Relaxed structures: Ti5Ga2C3

In Ti5Ga2C3, every Ti atom was replaced by Sc, Cr, Mn or Nb. Each began in the structure of Ti5Ga2C3, and the atoms and the lattice relaxed within its symmetry.

Cr5Ga2C3 (R-3m), spin-polarized, relaxed in PBEsol (VASP):
{"group": "R-3m", "cell": {"a": 2.845, "c": 44.032}, "sites": [["C", "3b", 0, 0, 0.5], ["C", "6c", 0, 0, 0.3605], ["Cr", "3a", 0, 0, 0], ["Cr", "6c", 0, 0, 0.1904], ["Cr", "6c", 0, 0, 0.2836], ["Ga", "6c", 0, 0, 0.0967]]}

Nb5Ga2C3 (R-3m), relaxed in PBEsol (VASP):
{"group": "R-3m", "cell": {"a": 3.105, "c": 48.534}, "sites": [["C", "3b", 0, 0, 0.5], ["C", "6c", 0, 0, 0.3604], ["Ga", "6c", 0, 0, 0.0969], ["Nb", "3a", 0, 0, 0], ["Nb", "6c", 0, 0, 0.1918], ["Nb", "6c", 0, 0, 0.2813]]}

Mn5Ga2C3 (R-3m), held on the lattice of Ti5Ga2C3, spin-polarized, relaxed in PBEsol (VASP):
{"group": "R-3m", "cell": {"a": 3.053, "c": 47.137}, "sites": [["C", "3b", 0, 0, 0.5], ["C", "6c", 0, 0, 0.3599], ["Ga", "6c", 0, 0, 0.0954], ["Mn", "3a", 0, 0, 0], ["Mn", "6c", 0, 0, 0.1878], ["Mn", "6c", 0, 0, 0.2881]]}
